Relaxed crystal structures

LaH2 (P-62m), relaxed in r2SCAN:
{"group": "P-62m", "cell": {"a": 6.373, "c": 3.591}, "sites": [["La", "1a", 0, 0, 0], ["La", "2d", "1/3", "2/3", 0.5], ["H", "3f", 0.4003, 0, 0], ["H", "3g", 0.7437, 0, 0.5]]}

La3PdAl3Ge2 (P-62m), relaxed in PBE:
{"group": "P-62m", "cell": {"a": 7.323, "c": 4.446}, "sites": [["La", "3f", 0.4129, 0, 0], ["Pd", "1a", 0, 0, 0], ["Ge", "2d", "1/3", "2/3", 0.5], ["Al", "3g", 0.7762, 0, 0.5]]}

LaMgPb (P-62m), relaxed in PBE:
{"group": "P-62m", "cell": {"a": 8.076, "c": 4.753}, "sites": [["La", "3f", 0.4077, 0, 0], ["Pb", "1a", 0, 0, 0], ["Pb", "2d", "1/3", "2/3", 0.5], ["Mg", "3g", 0.7571, 0, 0.5]]}

LaMgIr (P-62m), relaxed in r2SCAN:
{"group": "P-62m", "cell": {"a": 7.462, "c": 4.191}, "sites": [["La", "3f", 0.4146, 0, 0], ["Ir", "1a", 0, 0, 0], ["Ir", "2d", "1/3", "2/3", 0.5], ["Mg", "3g", 0.764, 0, 0.5]]}

LaCdIn (P-62m), relaxed in r2SCAN:
{"group": "P-62m", "cell": {"a": 7.789, "c": 4.787}, "sites": [["La", "3f", 0.4268, 0, 0], ["In", "1a", 0, 0, 0], ["In", "2d", "1/3", "2/3", 0.5], ["Cd", "3g", 0.7548, 0, 0.5]]}
